Relaxed structures: Fm-3m TaN(100) on R-3c Al2O3(01-12)

5 cells of TaN(100) on 2 of Al2O3(01-12), with [031] along [20-2-1]; the film is strained by +4.2% and −3.2% in the plane and +0.1% along its normal. The learned potential PET-MAD placed the film on the substrate, for up to three pairs of terminations. DFT then relaxed up to 6 Å on each side of the interface, with the rest of the substrate held and the rest of the film rigid, and the same atoms of each slab alone.

The strained slab of Fm-3m TaN(100) alone (30 N and 30 Ta atoms), relaxed in r2SCAN+rVV10:
60
Lattice="4.7491 5.1145 0 -4.7491 5.1145 0 0 0 25.6" pbc="T T F"
N -3.119 4.48 6.971
N 3.506 5.583 7.037
N -0.234 3.435 7.072
N 0.643 6.594 7.146
N -2.158 7.577 7.153
Ta 0.71 1.361 7.437
Ta -2.192 2.517 7.432
Ta -0.306 8.7 7.443
Ta 1.626 4.55 7.459
Ta -1.209 5.457 7.451
Ta -0.348 3.553 9.37
Ta -3.165 4.511 9.383
Ta 3.545 5.421 9.395
Ta 0.755 6.358 9.394
Ta -2.166 7.483 9.389
N -2.193 2.424 9.549
N 0.611 1.5 9.568
N 1.651 4.336 9.624
N -1.245 5.548 9.631
N -0.245 8.447 9.567
N -0.282 3.569 11.574
N -3.128 4.6 11.559
N 3.523 5.604 11.572
N 0.683 6.608 11.575
N -2.171 7.643 11.587
Ta 0.658 1.55 11.845
Ta -2.185 2.569 11.837
Ta -0.272 8.68 11.836
Ta 1.622 4.583 11.853
Ta -1.237 5.635 11.863
Ta -0.31 3.145 13.825
Ta -3.159 4.168 13.825
Ta 3.49 5.191 13.825
Ta 0.64 6.214 13.825
Ta -2.209 7.237 13.825
N 0.647 1.083 13.997
N 1.597 4.151 13.997
N -1.253 5.174 13.997
N 2.546 7.22 13.997
N -0.303 8.243 13.997
N -0.323 3.268 16.018
N -3.172 4.29 16.018
N 3.477 5.313 16.018
N 0.627 6.336 16.018
N -2.222 7.359 16.018
Ta 0.624 1.212 16.25
Ta 1.573 4.281 16.25
Ta -1.276 5.304 16.25
Ta 2.523 7.349 16.25
Ta -0.326 8.372 16.25
Ta -0.328 3.076 18.171
Ta -3.177 4.099 18.171
Ta 3.471 5.122 18.171
Ta 0.622 6.145 18.171
Ta -2.227 7.168 18.171
N 0.623 1.036 18.521
N 1.573 4.104 18.521
N -1.277 5.127 18.521
N 2.522 7.173 18.521
N -0.327 8.196 18.521
